Relaxed structures: In0.3125Ga0.6875P0.25Sb0.75/InP on InP(001)

Each layer is strained to the substrate's lattice, and an alloy is one quasirandom cell.

Bulk In0.3125Ga0.6875P0.25Sb0.75, strained in its (001) plane (11 Ga, 5 In, 4 P and 12 Sb atoms), relaxed in r2SCAN+rVV10:
32
Lattice="8.3226 0 0 0 8.3226 0 0 0 12.489" pbc="T T T"
Ga 4.161 3.998 0.524
Ga 8.317 4.172 0.649
Ga 4.169 0.087 0.81
In 8.295 8.314 0.973
Sb 2.113 4.138 2.115
P 2.226 0.031 2.188
Sb 6.205 4.232 2.209
P 6.083 8.27 2.286
In 2.143 6.366 3.738
In 6.196 1.948 3.828
In 2.147 1.967 3.783
Ga 6.147 6.418 3.776
Sb 8.251 6.414 5.402
Sb 0.04 1.926 5.511
Sb 4.205 6.311 5.55
Sb 4.143 2.049 5.653
In 8.303 4.181 7.041
Ga 4.171 4.204 7.065
Ga 0.157 0.003 7.241
Ga 4.037 8.315 7.232
P 2.121 0.015 8.665
Sb 6.238 0.013 8.654
Sb 6.134 4.115 8.746
Sb 2.179 4.156 8.716
Ga 2.132 6.411 10.064
Ga 2.233 1.922 10.192
Ga 6.222 6.262 10.183
Ga 6.063 2.016 10.314
Sb 8.321 2.067 11.643
Sb 0.04 6.259 11.621
P 4.143 1.962 11.733
Sb 4.147 6.297 11.717

A superlattice of the two layers (15 Ga, 33 In, 30 P and 18 Sb atoms), relaxed in r2SCAN:
96
Lattice="8.3226 0 0 0 8.3226 0 0 0 36.3953" pbc="T T T"
Ga 4.214 4.171 0.691
Ga 8.267 4.178 0.657
Ga 4.189 8.282 0.844
In 8.298 8.297 0.861
Sb 2.069 4.171 2.126
P 2.2 8.304 2.146
Sb 6.252 4.253 2.326
P 6.127 8.22 2.271
In 2.154 1.946 3.714
In 6.201 1.899 3.812
In 2.095 6.372 3.76
Ga 6.198 6.435 3.829
Sb 0.06 1.906 5.472
Sb 4.199 6.318 5.523
Sb 8.258 6.417 5.468
Sb 4.133 2.039 5.609
In 8.304 4.143 7.028
Ga 4.17 4.2 7.023
Ga 0.165 0.024 7.246
Ga 4.034 8.317 7.201
P 2.13 0.024 8.637
Sb 6.232 0.024 8.626
Sb 2.188 4.149 8.684
Sb 6.126 4.113 8.715
Ga 2.135 6.415 10.018
Ga 6.217 6.268 10.149
Ga 2.243 1.918 10.157
Ga 6.056 2.018 10.284
Sb 0.006 2.066 11.587
Sb 0.046 6.268 11.57
P 4.136 1.956 11.694
Sb 4.137 6.311 11.681
Ga 4.138 3.996 12.942
Ga 0.022 4.174 13.067
Ga 4.164 0.099 13.28
In 8.298 -0.001 13.411
Sb 2.118 4.131 14.563
Sb 6.203 4.226 14.559
P 2.21 0.049 14.659
P 6.097 8.289 14.736
Ga 6.15 6.368 16.132
In 6.217 2.008 16.238
In 2.145 6.365 16.184
In 2.115 1.978 16.272
Sb 8.209 6.294 17.761
Sb 4.256 6.272 17.914
Sb 8.319 2.037 17.992
Sb 4.174 2.076 18.056
In 8.3 4.231 19.634
In 4.173 4.214 19.746
In 8.295 8.253 19.728
In 4.179 8.292 19.782
P 2.048 4.205 21.148
P 6.266 4.187 21.186
P 2.062 8.29 21.19
P 6.253 8.305 21.238
In 2.062 2.096 22.608
In 6.253 2.097 22.653
In 2.07 6.236 22.685
In 6.248 6.232 22.698
P 0.008 2.09 24.118
P 4.147 2.09 24.09
P 4.156 6.236 24.139
P 0.002 6.239 24.156
In 0 0.012 25.593
In 4.157 0.014 25.578
In 0 4.154 25.606
In 4.156 4.15 25.592
P 2.081 0.005 27.053
P 6.238 0.006 27.052
P 2.082 4.157 27.061
P 6.237 4.157 27.061
In 2.077 2.08 28.523
In 6.243 2.079 28.529
In 2.078 6.243 28.517
In 6.241 6.244 28.523
P 0.003 2.085 29.995
P 4.156 2.077 29.981
P 0.004 6.235 29.993
P 4.155 6.244 29.984
In 4.148 0.003 31.449
In 4.153 4.157 31.439
In 0.012 0 31.451
In 0.008 4.158 31.476
P 2.082 0.01 32.937
P 6.24 0.002 32.888
P 2.101 4.146 32.941
P 6.223 4.155 32.908
In 6.22 6.251 34.347
In 2.105 2.075 34.437
In 6.22 2.066 34.363
In 2.107 6.242 34.386
P 8.288 2.134 35.84
P 8.306 6.183 35.792
P 4.201 2.037 35.926
P 4.183 6.265 35.875
